Relaxed crystal structures

Li2CdGeS4 (Pmn21), relaxed in r2SCAN+rVV10:
{"group": "Pmn2_1", "cell": {"a": 7.743, "b": 6.807, "c": 6.37}, "sites": [["Li", "4b", 0.2539, 0.3298, 0], ["Cd", "2a", 0, 0.8507, 0.9989], ["Ge", "2a", 0, 0.1743, 0.5012], ["S", "2a", 0, 0.8635, 0.399], ["S", "2a", 0, 0.1939, 0.8487], ["S", "4b", 0.2292, 0.333, 0.3782]]}

LiMgGeS3 (P-31m), relaxed in r2SCAN+rVV10:
{"group": "P-31m", "cell": {"a": 6.252, "c": 6.603}, "sites": [["Mg", "2c", "1/3", "2/3", 0], ["Li", "2d", "1/3", "2/3", 0.5], ["Ge", "2e", 0, 0, 0.1784], ["S", "6k", 0.3467, 0, 0.2519]]}

Na2CdGeS4 (I-4), relaxed in r2SCAN+rVV10:
{"group": "I-4", "cell": {"a": 6.463, "c": 9.268}, "sites": [["Ge", "2a", 0, 0, 0], ["Na", "2b", 0, 0, 0.5], ["Cd", "2c", 0, 0.5, 0.25], ["Na", "2d", 0, 0.5, 0.75], ["S", "8g", 0.1984, 0.2183, 0.1222]]}

Ca2GeSe4 (Pnma), relaxed in r2SCAN+rVV10:
{"group": "Pnma", "cell": {"a": 14.151, "b": 8.545, "c": 6.611}, "sites": [["Ca", "4a", 0, 0, 0], ["Ca", "4c", 0.2272, 0.25, 0.5215], ["Ge", "4c", 0.4077, 0.25, 0.0973], ["Se", "4c", 0.4081, 0.25, 0.7443], ["Se", "4c", 0.5622, 0.25, 0.2357], ["Se", "8d", 0.3287, 0.0343, 0.2467]]}

Li2ZnGeSe2S2 (Pmn21), relaxed in r2SCAN+rVV10:
{"group": "Pmn2_1", "cell": {"a": 7.698, "b": 7.013, "c": 6.319}, "sites": [["Li", "4b", 0.2539, 0.3181, 0.99], ["Zn", "2a", 0, 0.8615, 0.0096], ["Ge", "2a", 0, 0.1582, 0.5096], ["S", "2a", 0, 0.8644, 0.38], ["S", "2a", 0, 0.1633, 0.8626], ["Se", "4b", 0.2466, 0.3262, 0.3907]]}

Li2BeGeSe4 (Pmn21), relaxed in r2SCAN+rVV10:
{"group": "Pmn2_1", "cell": {"a": 7.505, "b": 7.118, "c": 6.388}, "sites": [["Li", "4b", 0.2518, 0.3341, 0.995], ["Be", "2a", 0, 0.8512, -0.0087], ["Ge", "2a", 0, 0.1506, 0.4971], ["Se", "2a", 0, 0.8517, 0.3431], ["Se", "2a", 0, 0.1403, 0.8671], ["Se", "4b", 0.2583, 0.3203, 0.3888]]}

Li2BeGeSe4 (I-4), relaxed in r2SCAN+rVV10:
{"group": "I-4", "cell": {"a": 5.795, "c": 10.162}, "sites": [["Li", "2a", 0, 0, 0], ["Li", "2c", 0, 0.5, 0.25], ["Be", "2b", 0, 0, 0.5], ["Ge", "2d", 0, 0.5, 0.75], ["Se", "8g", 0.2165, 0.2433, 0.6175]]}

Li2GeSe2S (Cmc21), relaxed in r2SCAN+rVV10:
{"group": "Cmc2_1", "cell": {"a": 12.3, "b": 6.989, "c": 6.226}, "sites": [["Li", "8b", 0.1585, 0.3413, 0.99], ["Ge", "4a", 0, 0.1584, 0.4939], ["S", "4a", 0, 0.1489, 0.8677], ["Se", "8b", 0.1581, 0.3072, 0.393]]}

Na2GeSeS2 (Cmc21), relaxed in r2SCAN:
{"group": "Cmc2_1", "cell": {"a": 13.069, "b": 7.97, "c": 6.07}, "sites": [["Na", "8b", 0.1689, 0.3508, 0.03], ["Ge", "4a", 0, 0.1719, 0.5698], ["Se", "4a", 0, 0.1191, 0.9619], ["S", "8b", 0.1417, 0.3037, 0.5]]}

NaLi7Zn4Ge4Se8S8 (P1), relaxed in r2SCAN+rVV10:
{"group": "P1", "cell": {"a": 7.722, "b": 7.138, "c": 12.667, "alpha": 90.05, "beta": 90.01, "gamma": 90.31}, "sites": [["Na", "1a", 0.2638, 0.3378, 0.4879], ["Li", "1a", 0.254, 0.3167, 0.9961], ["Li", "1a", 0.7524, 0.3234, 0.5005], ["Li", "1a", 0.7448, 0.3182, 0.9914], ["Li", "1a", 0.2433, 0.6832, 0.2378], ["Li", "1a", 0.2457, 0.6883, 0.7468], ["Li", "1a", 0.7526, 0.678, 0.2466], ["Li", "1a", 0.7542, 0.6856, 0.743], ["Zn", "1a", -0.0029, 0.8594, 0.0043], ["Zn", "1a", -0.0049, 0.8685, 0.5055], ["Zn", "1a", 0.5045, 0.1348, 0.2518], ["Zn", "1a", 0.5019, 0.1367, 0.7566], ["Ge", "1a", -0.0046, 0.155, 0.2528], ["Ge", "1a", 0.0019, 0.1594, 0.7583], ["Ge", "1a", 0.4999, 0.8404, 0.005], ["Ge", "1a", 0.5058, 0.848, 0.5035], ["S", "1a", -0.0049, 0.8652, 0.1888], ["S", "1a", 0.0013, 0.8718, 0.6904], ["S", "1a", 0.5264, 0.1306, 0.4358], ["S", "1a", 0.4987, 0.1299, 0.9414], ["S", "1a", -0.0134, 0.1584, 0.4277], ["S", "1a", -0.0015, 0.1582, 0.9343], ["S", "1a", 0.5012, 0.8363, 0.1809], ["S", "1a", 0.5005, 0.8418, 0.68], ["Se", "1a", 0.2472, 0.321, 0.1993], ["Se", "1a", 0.2497, 0.3301, 0.707], ["Se", "1a", 0.754, 0.3257, 0.1914], ["Se", "1a", 0.7559, 0.326, 0.7001], ["Se", "1a", 0.2526, 0.707, 0.438], ["Se", "1a", 0.2516, 0.6741, 0.9478], ["Se", "1a", 0.7473, 0.6697, 0.4486], ["Se", "1a", 0.7439, 0.6741, 0.9439]]}

Li2ZnGeSe2S2 (Pc), relaxed in r2SCAN+rVV10:
{"group": "Pn", "cell": {"a": 8.014, "b": 6.686, "c": 6.375, "beta": 90.46}, "sites": [["Zn", "2a", 0.25, 0.3124, 0.995], ["Li", "2a", 0.743, 0.3145, 0.9854], ["Li", "2a", -0.0002, 0.8593, 0.0109], ["Ge", "2a", -0.0032, 0.1717, 0.5067], ["S", "2a", 0.989, 0.8574, 0.3903], ["S", "2a", 0.0024, 0.1869, 0.8567], ["Se", "2a", 0.2404, 0.3213, 0.3793], ["Se", "2a", 0.7559, 0.3355, 0.3832]]}

Li2ZnGeSe2S2 (C2), relaxed in r2SCAN+rVV10:
{"group": "I2", "cell": {"a": 5.758, "b": 10.463, "c": 5.642, "beta": 90.06}, "sites": [["Ge", "2a", 0, 0, 0], ["Li", "2a", 0, 0.5129, 0], ["Zn", "2b", 0, 0.2429, 0.5], ["Li", "2b", 0, 0.7338, 0.5], ["S", "4c", 0.2201, 0.1219, 0.2354], ["Se", "4c", 0.2412, 0.8735, 0.7595]]}
